Relaxed surfaces of Cu2GeSe2S (Imm2)

Miller indices refer to the conventional cell with roughly a = 3.9 Å, b = 11.6 Å, c = 5.5 Å. A slab's termination, or an adsorbate's site, needn't be the most stable one. Unless it was free, the lattice is the bulk crystal's, which may come from another functional.

A (010) slab with O added as an adsorbate (8 Cu, 4 Ge, 1 O, 4 S and 8 Se atoms), relaxed in RPBE with the first 16 atoms held:
25
Lattice="4.0246 5.5388 0 -4.0246 5.5388 0 0 0 24.0837" pbc="T T F"
Se 0 1.378 5.794
Se 0 6.917 5.794
Cu -2.012 8.014 6.503
Cu 2.012 8.014 6.503
Ge 0 0.102 7.807
Ge 0 5.641 7.807
S -2.012 4.245 7.864
S 2.012 4.245 7.864
Cu -2.012 2.816 9.7
Cu 2.012 2.816 9.7
Se 0 1.441 9.854
Se 0 6.98 9.854
Se -2.012 4.211 11.73
Se 2.012 4.211 11.73
Cu 0 0.047 11.884
Cu 0 5.585 11.884
S -0.009 1.499 13.745
Ge -1.946 2.854 13.749
S 0.331 6.714 13.76
Ge 1.763 3.174 13.956
O -0.852 7.597 14.499
Cu -0.056 10.857 15.168
Cu -0.044 5.014 15.324
Se -2.132 4.05 15.809
Se 2.027 4.26 16.104

A (010) slab with O added as an adsorbate (8 Cu, 4 Ge, 1 O, 4 S and 8 Se atoms), relaxed in RPBE with the first 16 atoms held:
25
Lattice="4.0246 5.5388 0 -4.0246 5.5388 0 0 0 24.0837" pbc="T T F"
Se 0 1.378 5.794
Se 0 6.917 5.794
Cu -2.012 8.014 6.503
Cu 2.012 8.014 6.503
Ge 0 0.102 7.807
Ge 0 5.641 7.807
S -2.012 4.245 7.864
S 2.012 4.245 7.864
Cu -2.012 2.816 9.7
Cu 2.012 2.816 9.7
Se 0 1.441 9.854
Se 0 6.98 9.854
Se -2.012 4.211 11.73
Se 2.012 4.211 11.73
Cu 0 0.047 11.884
Cu 0 5.585 11.884
S -0.031 1.436 13.702
S 0.031 6.975 13.702
Ge -2.012 8.26 13.708
Ge -2.012 2.91 13.781
Cu -0.041 5.452 15.344
Cu 0.041 10.991 15.344
O 2.012 3.079 15.505
Se -2.012 4.163 15.82
Se 2.012 4.77 16.317

A (010) slab with O added as an adsorbate (8 Cu, 4 Ge, 1 O, 4 S and 8 Se atoms), relaxed in RPBE with the first 16 atoms held:
25
Lattice="4.0246 5.5388 0 -4.0246 5.5388 0 0 0 24.0837" pbc="T T F"
Se 0 1.378 5.794
Se 0 6.917 5.794
Cu -2.012 8.014 6.503
Cu 2.012 8.014 6.503
Ge 0 0.102 7.807
Ge 0 5.641 7.807
S -2.012 4.245 7.864
S 2.012 4.245 7.864
Cu -2.012 2.816 9.7
Cu 2.012 2.816 9.7
Se 0 1.441 9.854
Se 0 6.98 9.854
Se -2.012 4.211 11.73
Se 2.012 4.211 11.73
Cu 0 0.047 11.884
Cu 0 5.585 11.884
S 0 1.46 13.664
S 0 6.934 13.745
Ge -2.058 2.853 13.76
Ge 2.058 2.853 13.76
O 0 0.952 15.134
Cu 0 5.178 15.111
Cu 0 10.088 15.687
Se -1.835 3.809 15.927
Se 1.835 3.809 15.927

A (010) slab with O added as an adsorbate (8 Cu, 4 Ge, 1 O, 4 S and 8 Se atoms), relaxed in RPBE with the first 16 atoms held:
25
Lattice="4.0246 5.5388 0 -4.0246 5.5388 0 0 0 24.0837" pbc="T T F"
Se 0 1.378 5.794
Se 0 6.917 5.794
Cu -2.012 8.014 6.503
Cu 2.012 8.014 6.503
Ge 0 0.102 7.807
Ge 0 5.641 7.807
S -2.012 4.245 7.864
S 2.012 4.245 7.864
Cu -2.012 2.816 9.7
Cu 2.012 2.816 9.7
Se 0 1.441 9.854
Se 0 6.98 9.854
Se -2.012 4.211 11.73
Se 2.012 4.211 11.73
Cu 0 0.047 11.884
Cu 0 5.585 11.884
S -0.007 1.463 13.726
S 0.005 7.002 13.727
Ge -2.013 2.848 13.777
Ge 2.012 2.931 13.796
Cu -3.863 5.322 15.184
Cu -0.165 5.322 15.186
Se -2.014 4.022 15.887
Se 2.011 4.465 15.903
O 2.012 3.439 17.236

A (010) slab with CO added as an adsorbate (1 C, 8 Cu, 4 Ge, 1 O, 4 S and 8 Se atoms), relaxed in RPBE with the first 16 atoms held:
26
Lattice="4.0246 5.5388 0 -4.0246 5.5388 0 0 0 24.0837" pbc="T T F"
Se 0 1.378 5.794
Se 0 6.917 5.794
Cu -2.012 8.014 6.503
Cu 2.012 8.014 6.503
Ge 0 0.102 7.807
Ge 0 5.641 7.807
S -2.012 4.245 7.864
S 2.012 4.245 7.864
Cu -2.012 2.816 9.7
Cu 2.012 2.816 9.7
Se 0 1.441 9.854
Se 0 6.98 9.854
Se -2.012 4.211 11.73
Se 2.012 4.211 11.73
Cu 0 0.047 11.884
Cu 0 5.585 11.884
S 0 1.468 13.734
S 0 6.976 13.745
Ge -2.017 2.872 13.77
Ge 2.018 2.873 13.77
Cu 0.001 10.77 15.086
Cu 0.001 5.614 15.719
Se -2.011 4.139 15.782
Se 2.013 4.139 15.782
C 0.001 6.504 17.362
O -0.001 6.937 18.424

A (010) slab with O2H added as an adsorbate (8 Cu, 4 Ge, 1 H, 2 O, 4 S and 8 Se atoms), relaxed in RPBE with the first 12 atoms held:
27
Lattice="4.0256 5.5372 0 -4.0256 5.5372 0 0 0 24.0835" pbc="T T F"
Se 0 1.378 5.794
Se 0 6.915 5.794
Cu -2.013 8.012 6.502
Cu 2.013 8.012 6.502
Ge 0 0.102 7.807
Ge 0 5.639 7.807
S -2.013 4.244 7.864
S 2.013 4.244 7.864
Cu -2.013 2.815 9.7
Cu 2.013 2.815 9.7
Se 0 1.441 9.853
Se 0 6.978 9.853
Se -2.007 4.229 11.715
Se 1.997 4.086 11.85
Cu 3.945 5.469 11.775
Cu 0.071 5.545 11.853
S -0.065 1.515 13.465
Ge -1.983 2.83 13.709
S 0.088 7.017 13.699
Ge 2.063 2.857 14.177
Cu 0.159 5.273 15.155
Cu -3.625 5.581 15.189
O -2.504 7.21 15.739
Se -1.806 4.009 15.752
Se 2.343 4.615 15.865
O -1.491 7.092 16.799
H -1.426 8.043 17.069

A (010) slab with O2H added as an adsorbate (8 Cu, 4 Ge, 1 H, 2 O, 4 S and 8 Se atoms), relaxed in RPBE with the first 12 atoms held:
27
Lattice="4.0256 5.5372 0 -4.0256 5.5372 0 0 0 24.0835" pbc="T T F"
Se 0 1.378 5.794
Se 0 6.915 5.794
Cu -2.013 8.012 6.502
Cu 2.013 8.012 6.502
Ge 0 0.102 7.807
Ge 0 5.639 7.807
S -2.013 4.244 7.864
S 2.013 4.244 7.864
Cu -2.013 2.815 9.7
Cu 2.013 2.815 9.7
Se 0 1.441 9.853
Se 0 6.978 9.853
Se -2.013 4.204 11.731
Se 2.012 4.203 11.736
Cu 0 0.051 11.894
Cu 0 5.587 11.888
S 0.002 1.46 13.745
Ge -2.035 2.857 13.768
Ge 2.033 2.856 13.773
S -0.002 6.962 13.751
Cu -0.003 10.743 15.116
Cu 0.012 5.513 15.725
Se -1.989 4.141 15.77
Se 2.012 4.111 15.795
O 0.171 6.801 17.135
O 0.332 6.237 18.446
H 0.625 7.028 18.943

A (010) slab (6 Cu, 3 Ge, 3 S and 6 Se atoms), relaxed in r2SCAN:
18
Lattice="3.9147 0 0 0 5.4161 0 0 0 29.6348" pbc="T T F"
Se 0 1.323 7.024
Cu 1.957 2.411 7.761
Ge 0 0.103 9.006
S 1.957 4.15 9.076
Cu 1.957 2.742 10.852
Se 0 1.386 11.008
Se 1.957 4.079 12.86
Cu 0 0.024 12.986
S 0 1.36 14.817
Ge 1.957 2.742 14.817
Cu 0 0.024 16.649
Se 1.957 4.079 16.775
Se 0 1.386 18.627
Cu 1.957 2.742 18.783
Ge 0 0.103 20.629
S 1.957 4.15 20.559
Cu 1.957 2.411 21.874
Se 0 1.323 22.611

A (101) slab (10 Cu, 5 Ge, 5 S and 10 Se atoms), relaxed in r2SCAN with the first 6 atoms held:
30
Lattice="6.6818 0 0 -3.34 5.7871 0 0 0 27.6184" pbc="T T F"
Cu 2.201 0.166 13.415
Cu -0.956 1.989 13.415
Ge 2.286 3.959 13.425
S 0.078 0.135 14.202
Se 3.446 2.047 14.203
Se 0.05 4.008 14.203
Ge 0.246 0.426 6.684
Se 4.707 0.295 7.757
Cu 3.438 2.224 7.751
Cu 0.207 4.089 7.751
Se -2.097 4.224 7.757
S 1.268 2.196 8.084
Cu 4.629 0.061 10.148
Cu -2.261 4.04 10.148
Ge 1.18 2.043 10.364
Se 2.358 0.112 11.044
Se -1.082 2.098 11.044
S 2.326 4.028 11.041
Ge 0.032 0.056 16.606
Cu 3.302 2.041 16.585
Cu 0.117 3.88 16.585
S 1.138 1.971 17.31
Se 4.466 0.1 17.367
Se -2.146 3.919 17.367
Ge 1.128 1.953 19.774
Cu 4.392 3.883 19.8
Cu 1.168 5.745 19.8
S 2.194 3.8 20.367
Se 2.241 0.021 20.551
Se -1.102 1.951 20.551

A (100) slab (12 Cu, 6 Ge, 6 S and 12 Se atoms), relaxed in r2SCAN:
36
Lattice="5.4161 0 0 0 11.5727 0 0 0 23.9267" pbc="T T F"
Se 1.388 1.866 6.927
Se 1.388 9.707 6.927
Ge 5.329 0 7.126
S 1.368 5.786 7.227
Cu 0.404 3.832 7.623
Cu 0.404 7.741 7.623
Cu 2.575 1.789 8.981
Se 3.967 3.772 9.038
Ge 2.698 5.786 8.967
Se 3.967 7.801 9.038
Cu 2.575 9.784 8.981
S 4.014 0 9.162
S 1.294 5.786 10.944
Se 1.294 1.945 11.018
Cu 5.38 3.95 10.958
Cu 5.38 7.623 10.958
Se 1.294 9.628 11.018
Ge 5.36 0 11.073
Se 4.002 3.842 12.909
Ge 2.652 5.786 12.854
Se 4.002 7.731 12.909
S 4.002 0 12.983
Cu 2.672 1.837 12.969
Cu 2.672 9.736 12.969
S 1.306 5.786 14.765
Se 1.259 2.015 14.889
Cu 5.283 3.998 14.946
Cu 5.283 7.575 14.946
Se 1.259 9.558 14.889
Ge 5.406 0 14.96
Cu 3.112 1.954 16.304
Cu 3.112 9.619 16.304
S 4.076 0 16.7
Ge 2.621 5.786 16.8
Se 4.096 3.921 17
Se 4.096 7.652 17

A (112) slab (10 Cu, 5 Ge, 5 S and 10 Se atoms), relaxed in r2SCAN with the first 10 atoms held:
30
Lattice="6.6818 0 0 -2.1933 8.3956 0 0 0 24.3528" pbc="T T F"
Se 2.3 1.553 10.722
Cu -1.139 7.91 10.704
S 3.42 8.178 11.444
Ge 2.286 6.067 11.466
Cu -0.956 4.24 12.202
Se 0.05 6.407 12.168
Cu 2.201 2.552 12.89
Se 3.446 4.591 12.909
S 0.078 2.82 13.631
Ge 5.626 0.709 13.653
Ge 0.107 0.257 7.098
S 1.214 2.25 7.181
Se 4.488 0.569 7.558
Cu 1.362 7.021 8.36
Se -0.995 6.981 8.48
Cu 4.473 5.092 9.055
Ge 1.137 3.021 9.259
S 2.283 5.215 9.275
Cu 4.531 1.1 9.888
Se 5.592 3.292 10.021
Se 3.343 0.977 14.326
Cu 0.095 7.191 14.443
Se 4.459 7.487 15.059
Cu 3.268 5.316 15.203
S 1.138 5.712 15.773
Ge 0.07 3.789 15.88
Cu 1.36 0.608 16.084
Cu 3.196 2.378 16.174
Se 4.595 4.125 16.749
Se 1.219 2.424 17.457
